Relaxed structures: P4/mmm TaRu(101) on P-6m2 WN(0001)

5 cells of TaRu(101) on 10 of WN(0001), with [1-2-1] along [5-4-10]; the film is strained by +2.8% and −1.4% in the plane and −0.5% along its normal. The learned potential PET-MAD placed the film on the substrate, for up to three pairs of terminations. DFT then relaxed up to 6 Å on each side of the interface, with the rest of the substrate held and the rest of the film rigid, and the same atoms of each slab alone.

The strained slab of P4/mmm TaRu(101) alone (30 Ru and 30 Ta atoms), relaxed in r2SCAN+rVV10:
60
Lattice="-1.4224 7.3912 0 -8.5346 -4.9275 0 0 0 25.6" pbc="T T F"
Ta -6.693 -1.147 7.153
Ta -8.988 0.819 7.166
Ta -5.869 4.261 7.199
Ta -1.329 0.31 7.265
Ta -3.623 2.268 7.254
Ru -7.159 -3.904 7.362
Ru -6.293 1.516 7.408
Ru -0.923 3.029 7.354
Ru -3.195 5.029 7.418
Ru -4.022 -0.409 7.477
Ru -5.663 -2.214 9.318
Ru -7.924 -0.215 9.312
Ta -8.256 -2.836 9.381
Ru -4.789 3.245 9.378
Ta -2.035 4.095 9.406
Ru -2.446 1.363 9.483
Ta -7.391 2.49 9.466
Ru -1.579 6.774 9.454
Ta -2.904 -1.406 9.566
Ta -5.167 0.494 9.597
Ru -7.075 -3.762 11.594
Ru -0.831 3.164 11.579
Ta -6.56 -0.969 11.71
Ta -1.084 0.574 11.725
Ta -8.678 0.902 11.72
Ta -3.483 2.717 11.684
Ta -5.829 4.653 11.684
Ru -3.692 0.007 11.85
Ru -6.035 1.893 11.804
Ru -2.903 5.343 11.776
Ta -7.912 -2.375 13.961
Ru -5.21 -1.636 13.961
Ta -2.507 -0.896 13.961
Ru -7.486 0.335 13.961
Ta -4.783 1.075 13.961
Ru -2.08 1.814 13.961
Ru -9.762 2.307 13.961
Ta -7.059 3.046 13.961
Ru -4.356 3.785 13.961
Ta -1.654 4.524 13.961
Ru -6.702 -3.285 16.216
Ru -8.978 -1.314 16.216
Ta -6.288 -0.58 16.237
Ru -3.573 0.164 16.216
Ta -0.883 0.898 16.237
Ta -8.564 1.391 16.237
Ru -5.849 2.135 16.216
Ta -3.159 2.87 16.237
Ta -5.435 4.84 16.237
Ru -2.719 5.584 16.216
Ru -5.139 -1.559 18.262
Ru -7.415 0.412 18.262
Ru -2.01 1.891 18.262
Ru -9.691 2.383 18.262
Ru -4.286 3.862 18.262
Ta -7.85 -2.297 18.454
Ta -2.445 -0.818 18.454
Ta -4.721 1.153 18.454
Ta -6.997 3.124 18.454
Ta -1.591 4.602 18.454

The interface (40 N, 30 Ru, 30 Ta and 40 W atoms), relaxed in r2SCAN+rVV10:
140
Lattice="-1.4224 7.3912 0 -8.5346 -4.9275 0 0 0 36" pbc="T T F"
W -8.528 -4.921 6.539
W -7.106 -2.457 6.539
W -4.261 -2.457 6.539
W -8.528 0.006 6.539
W -5.683 0.006 6.539
W -2.838 0.006 6.539
W -7.106 2.47 6.539
W -4.261 2.47 6.539
W -1.416 2.47 6.539
W -2.838 4.934 6.539
N -8.527 -3.28 7.966
N -5.682 -3.28 7.966
N -7.104 -0.817 7.966
N -4.259 -0.817 7.966
N -1.415 -0.817 7.966
N -8.527 1.647 7.966
N -5.682 1.647 7.966
N -2.837 1.647 7.966
N -4.26 4.111 7.966
N -1.415 4.111 7.966
W -8.526 -4.923 9.342
W -7.103 -2.459 9.342
W -4.259 -2.459 9.342
W -8.526 0.005 9.342
W -5.681 0.005 9.342
W -2.836 0.005 9.342
W -7.103 2.469 9.342
W -4.258 2.469 9.342
W -1.414 2.469 9.342
W -2.836 4.932 9.342
N -8.531 -3.283 10.79
N -5.686 -3.283 10.79
N -7.109 -0.82 10.79
N -4.264 -0.82 10.79
N -1.419 -0.82 10.79
N -8.531 1.644 10.79
N -5.686 1.644 10.79
N -2.841 1.644 10.79
N -4.264 4.108 10.79
N -1.419 4.108 10.79
W -7.097 -2.481 12.232
W -4.299 -2.451 12.212
W -8.558 0.024 12.21
W -5.673 -0.014 12.218
W -2.865 0.031 12.228
W -9.931 2.446 12.219
W -4.249 2.446 12.225
W -7.145 2.495 12.246
W -1.449 2.489 12.232
W -2.821 4.913 12.226
N -7.124 -0.814 13.643
N -4.281 4.112 13.645
N -8.55 -3.272 13.676
N -5.718 -3.294 13.705
N -4.262 -0.83 13.668
N -1.422 -0.805 13.658
N -2.838 1.639 13.696
N -8.53 1.652 13.708
N -5.723 1.658 13.67
N -1.411 4.115 13.694
W -7.13 -2.475 15.108
W -4.288 -2.467 15.07
W -8.555 0.001 15.091
W -5.687 0.013 15.058
W -2.857 -0.011 15.112
W -0.002 0.012 15.081
W -4.278 2.453 15.07
W -1.424 2.485 15.125
W -2.829 4.938 15.084
W -7.121 2.464 15.167
N -4.309 -0.859 16.343
N -5.676 1.606 16.328
N -2.861 1.641 16.316
N -4.271 4.127 16.292
N -2.827 6.577 16.326
N -8.551 -3.293 16.385
N -5.709 -3.246 16.396
N -7.081 -0.789 16.367
N -8.583 1.616 16.449
N -1.434 4.148 16.375
Ta -5.687 -1.575 17.91
Ta -0.25 -0.13 18.005
Ta -8.139 0.174 18.034
Ta -4.771 3.842 18.248
Ta -2.588 1.767 18.338
Ru -5.256 1.324 18.439
Ru -2.943 -0.861 18.516
Ru -7.473 3.251 18.49
Ru -2.103 4.343 18.548
Ru -8.482 -2.516 18.573
Ru -6.8 -0.597 20.265
Ru -9.047 1.372 20.287
Ru -4.597 -2.625 20.472
Ta -4.211 0 20.455
Ru -1.436 0.748 20.544
Ta -6.482 2.032 20.488
Ta -3.247 5.457 20.537
Ta -7.308 -3.311 20.599
Ru -3.743 2.742 20.567
Ta -0.975 3.582 20.708
Ru -5.313 1.008 22.63
Ru -3.082 -1.052 22.679
Ta -8.059 0.113 22.73
Ru -7.635 2.937 22.7
Ta -1.687 6.823 22.711
Ta -5.945 -1.653 22.766
Ta -2.723 1.513 22.753
Ta -5.101 3.691 22.769
Ru -8.682 -2.736 22.9
Ru -2.432 4.167 22.89
Ta -7.631 -3.849 25.007
Ru -7.205 -1.139 25.007
Ta -4.502 -0.4 25.007
Ru -1.799 0.339 25.007
Ru -9.48 0.832 25.007
Ta -6.778 1.571 25.007
Ru -4.075 2.31 25.007
Ta -1.373 3.049 25.007
Ru -6.351 4.281 25.007
Ta -3.648 5.02 25.007
Ru -8.842 -2.939 27.262
Ta -6.126 -2.195 27.283
Ru -3.436 -1.46 27.262
Ta -8.402 -0.224 27.283
Ru -5.712 0.51 27.262
Ta -2.997 1.254 27.283
Ru -7.988 2.482 27.262
Ta -5.272 3.225 27.283
Ru -2.583 3.96 27.262
Ta -2.143 6.674 27.283
Ru -7.275 -1.216 29.308
Ru -1.87 0.262 29.308
Ru -9.551 0.755 29.308
Ru -4.146 2.233 29.308
Ru -6.422 4.204 29.308
Ta -7.694 -3.927 29.5
Ta -4.564 -0.478 29.5
Ta -6.84 1.493 29.5
Ta -1.435 2.971 29.5
Ta -3.711 4.942 29.5
